Relaxed crystal structures

MgGa2C2 (P-3m1), relaxed in r2SCAN:
{"group": "P-3m1", "cell": {"a": 4.25, "c": 16.909}, "sites": [["Mg", "1a", 0, 0, 0], ["Mg", "2c", 0, 0, 0.2144], ["Ga", "2d", "1/3", "2/3", 0.0957], ["Ga", "2d", "1/3", "2/3", 0.7068], ["Ga", "2d", "1/3", "2/3", 0.8762], ["C", "6h", 0.3333, 0, 0.5]]}

MgGa2C2 (P-3m1), relaxed in r2SCAN:
{"group": "P-3m1", "cell": {"a": 3.385, "c": 5.981}, "sites": [["Mg", "1a", 0, 0, 0], ["Ga", "2d", "1/3", "2/3", 0.6582], ["C", "2d", "1/3", "2/3", 0.2573]]}

MgGa2C2 (P3), relaxed in r2SCAN:
{"group": "P3", "cell": {"a": 4.26, "c": 71.095}, "sites": [["Mg", "1a", 0, 0, 0.001], ["Mg", "1a", 0, 0, 0.0488], ["Mg", "1a", 0, 0, 0.0981], ["Mg", "1a", 0, 0, 0.1476], ["Mg", "1a", 0, 0, 0.1968], ["Mg", "1a", 0, 0, 0.2458], ["Mg", "1a", 0, 0, 0.2947], ["Mg", "1a", 0, 0, 0.3437], ["Mg", "1a", 0, 0, 0.3927], ["Mg", "1a", 0, 0, 0.4417], ["Mg", "1a", 0, 0, 0.4907], ["Mg", "1a", 0, 0, 0.5397], ["Mg", "1a", 0, 0, 0.5887], ["Mg", "1a", 0, 0, 0.6378], ["Mg", "1a", 0, 0, 0.6873], ["Ga", "1b", "1/3", "2/3", 0.0178], ["Ga", "1c", "2/3", "1/3", 0.0293], ["Ga", "1b", "1/3", "2/3", 0.0789], ["Ga", "1c", "2/3", "1/3", 0.0686], ["Ga", "1b", "1/3", "2/3", 0.1178], ["Ga", "1c", "2/3", "1/3", 0.1282], ["Ga", "1b", "1/3", "2/3", 0.1774], ["Ga", "1c", "2/3", "1/3", 0.1669], ["Ga", "1b", "1/3", "2/3", 0.216], ["Ga", "1c", "2/3", "1/3", 0.2265], ["Ga", "1b", "1/3", "2/3", 0.2755], ["Ga", "1c", "2/3", "1/3", 0.265], ["Ga", "1b", "1/3", "2/3", 0.314], ["Ga", "1c", "2/3", "1/3", 0.3245], ["Ga", "1b", "1/3", "2/3", 0.3735], ["Ga", "1c", "2/3", "1/3", 0.363], ["Ga", "1b", "1/3", "2/3", 0.412], ["Ga", "1c", "2/3", "1/3", 0.4225], ["Ga", "1b", "1/3", "2/3", 0.4714], ["Ga", "1c", "2/3", "1/3", 0.461], ["Ga", "1b", "1/3", "2/3", 0.51], ["Ga", "1c", "2/3", "1/3", 0.5204], ["Ga", "1b", "1/3", "2/3", 0.5694], ["Ga", "1c", "2/3", "1/3", 0.559], ["Ga", "1b", "1/3", "2/3", 0.6079], ["Ga", "1c", "2/3", "1/3", 0.6185], ["Ga", "1b", "1/3", "2/3", 0.6674], ["Ga", "1c", "2/3", "1/3", 0.6569], ["Ga", "1b", "1/3", "2/3", 0.7078], ["Ga", "1c", "2/3", "1/3", 0.7117], ["C", "3d", 0.3333, 0, 0.7625], ["C", "3d", 0.6667, 0, 0.7625], ["C", "3d", 0.6667, 0, 0.8121], ["C", "1a", 0, 0, 0.8121], ["C", "1b", "1/3", "2/3", 0.8121], ["C", "1c", "2/3", "1/3", 0.8121], ["C", "3d", 0.3333, 0, 0.8616], ["C", "3d", 0.6667, 0, 0.8616], ["C", "3d", 0.6667, 0, 0.9112], ["C", "1a", 0, 0, 0.9112], ["C", "1b", "1/3", "2/3", 0.9112], ["C", "1c", "2/3", "1/3", 0.9112], ["C", "3d", 0.3332, 0, 0.9605], ["C", "3d", 0.6668, 0, 0.9605]]}

MgGa2C2 (P-6), relaxed in r2SCAN:
{"group": "P-6", "cell": {"a": 4.253, "c": 73.565}, "sites": [["Mg", "1a", 0, 0, 0], ["Mg", "2g", 0, 0, 0.0474], ["Mg", "2g", 0, 0, 0.0948], ["Mg", "2g", 0, 0, 0.1422], ["Mg", "2g", 0, 0, 0.1899], ["Mg", "2g", 0, 0, 0.238], ["Mg", "2g", 0, 0, 0.2866], ["Mg", "2g", 0, 0, 0.335], ["Ga", "2h", "1/3", "2/3", 0.0186], ["Ga", "2h", "1/3", "2/3", 0.0762], ["Ga", "2h", "1/3", "2/3", 0.1135], ["Ga", "2h", "1/3", "2/3", 0.1711], ["Ga", "2h", "1/3", "2/3", 0.2086], ["Ga", "2h", "1/3", "2/3", 0.2666], ["Ga", "2h", "1/3", "2/3", 0.305], ["Ga", "2i", "2/3", "1/3", 0.0288], ["Ga", "2i", "2/3", "1/3", 0.066], ["Ga", "2i", "2/3", "1/3", 0.1236], ["Ga", "2i", "2/3", "1/3", 0.1609], ["Ga", "2i", "2/3", "1/3", 0.2187], ["Ga", "2i", "2/3", "1/3", 0.2564], ["Ga", "2i", "2/3", "1/3", 0.316], ["Ga", "2i", "2/3", "1/3", 0.3555], ["C", "6l", 0.3333, 0, 0.4042], ["C", "6l", 0.6667, 0, 0.4042], ["C", "6l", 0.6667, 0, 0.4521], ["C", "2g", 0, 0, 0.4521], ["C", "2h", "1/3", "2/3", 0.4521], ["C", "2i", "2/3", "1/3", 0.4521], ["C", "3k", 0.3333, 0, 0.5], ["C", "3k", 0.6667, 0, 0.5]]}

MgGa2 (Immm), no spin, relaxed in r2SCAN:
{"group": "Immm", "cell": {"a": 3.132, "b": 8.954, "c": 3.934}, "sites": [["Mg", "2a", 0, 0, 0], ["Ga", "4g", 0, 0.3261, 0]]}

MgGa2C2 (P3), relaxed in r2SCAN:
{"group": "P3", "cell": {"a": 4.277, "c": 70.06}, "sites": [["Mg", "1a", 0, 0, 0.0246], ["Mg", "1a", 0, 0, 0.0742], ["Mg", "1a", 0, 0, 0.1238], ["Mg", "1a", 0, 0, 0.1733], ["Mg", "1a", 0, 0, 0.2229], ["Mg", "1a", 0, 0, 0.2726], ["Mg", "1a", 0, 0, 0.3227], ["Mg", "1a", 0, 0, 0.975], ["Mg", "1a", 0, 0, 0.9254], ["Mg", "1a", 0, 0, 0.8758], ["Mg", "1a", 0, 0, 0.8262], ["Mg", "1a", 0, 0, 0.7767], ["Mg", "1a", 0, 0, 0.727], ["Mg", "1a", 0, 0, 0.6769], ["Mg", "1a", 0, 0, 0.5258], ["Ga", "1b", "1/3", "2/3", 0.0051], ["Ga", "1b", "1/3", "2/3", 0.0441], ["Ga", "1b", "1/3", "2/3", 0.1043], ["Ga", "1b", "1/3", "2/3", 0.1433], ["Ga", "1b", "1/3", "2/3", 0.2035], ["Ga", "1b", "1/3", "2/3", 0.2424], ["Ga", "1b", "1/3", "2/3", 0.3026], ["Ga", "1b", "1/3", "2/3", 0.3435], ["Ga", "1c", "2/3", "1/3", 0.0547], ["Ga", "1c", "2/3", "1/3", 0.0937], ["Ga", "1c", "2/3", "1/3", 0.1539], ["Ga", "1c", "2/3", "1/3", 0.1929], ["Ga", "1c", "2/3", "1/3", 0.2531], ["Ga", "1c", "2/3", "1/3", 0.292], ["Ga", "1c", "2/3", "1/3", 0.3473], ["Ga", "1c", "2/3", "1/3", 0.9945], ["Ga", "1c", "2/3", "1/3", 0.9555], ["Ga", "1c", "2/3", "1/3", 0.8953], ["Ga", "1c", "2/3", "1/3", 0.8563], ["Ga", "1c", "2/3", "1/3", 0.7961], ["Ga", "1c", "2/3", "1/3", 0.7572], ["Ga", "1c", "2/3", "1/3", 0.697], ["Ga", "1c", "2/3", "1/3", 0.6562], ["Ga", "1b", "1/3", "2/3", 0.9448], ["Ga", "1b", "1/3", "2/3", 0.9059], ["Ga", "1b", "1/3", "2/3", 0.8457], ["Ga", "1b", "1/3", "2/3", 0.8067], ["Ga", "1b", "1/3", "2/3", 0.7465], ["Ga", "1b", "1/3", "2/3", 0.7076], ["Ga", "1b", "1/3", "2/3", 0.6522], ["C", "3d", 0.3333, 0, 0.3992], ["C", "3d", 0.6667, 0, 0.3992], ["C", "3d", 0.6667, 0, 0.4496], ["C", "1a", 0, 0, 0.4496], ["C", "1b", "1/3", "2/3", 0.4496], ["C", "1c", "2/3", "1/3", 0.4496], ["C", "3d", 0.3338, 0, 0.499], ["C", "3d", 0.6662, 0, 0.4991], ["C", "3d", 0.3338, 0, 0.5525], ["C", "3d", 0.6662, 0, 0.5525], ["C", "3d", 0.6668, 0.0002, 0.602], ["C", "1a", 0, 0, 0.602], ["C", "1b", "1/3", "2/3", 0.6021], ["C", "1c", "2/3", "1/3", 0.602]]}

MgGa2C2 (P21/m), relaxed in r2SCAN:
{"group": "P2_1/m", "cell": {"a": 7.373, "b": 4.248, "c": 29.766, "beta": 93.84}, "sites": [["Mg", "2e", 0.0047, 0.25, 0.0381], ["Mg", "2e", 0.118, 0.25, 0.2474], ["Mg", "2e", 0.3678, 0.25, 0.6469], ["Mg", "2e", 0.353, 0.25, 0.9707], ["Mg", "2e", 0.4768, 0.25, 0.8695], ["Mg", "2e", 0.5418, 0.25, 0.7682], ["Ga", "2e", 0.0438, 0.25, 0.9018], ["Ga", "2e", 0.1543, 0.25, 0.7775], ["Ga", "2e", 0.3137, 0.25, 0.1651], ["Ga", "2e", 0.3944, 0.25, 0.0745], ["Ga", "2e", 0.446, 0.25, 0.304], ["Ga", "2e", 0.7204, 0.25, 0.6855], ["Ga", "2e", 0.673, 0.25, 0.1879], ["Ga", "2e", 0.75, 0.25, 0.9637], ["Ga", "2e", 0.7494, 0.25, 0.1024], ["Ga", "2e", 0.774, 0.25, 0.2871], ["Ga", "2e", 0.8787, 0.25, 0.8256], ["Ga", "2e", 1.0505, 0.25, 0.6859], ["C", "4f", 0.0144, 0.0833, 0.5591], ["C", "4f", 0.1519, 0.0833, 0.4413], ["C", "4f", 0.181, 0.5837, 0.5602], ["C", "4f", 0.318, 0.5833, 0.4412], ["C", "4f", 0.3488, 0.0825, 0.561], ["C", "4f", 0.484, 0.0838, 0.4403]]}
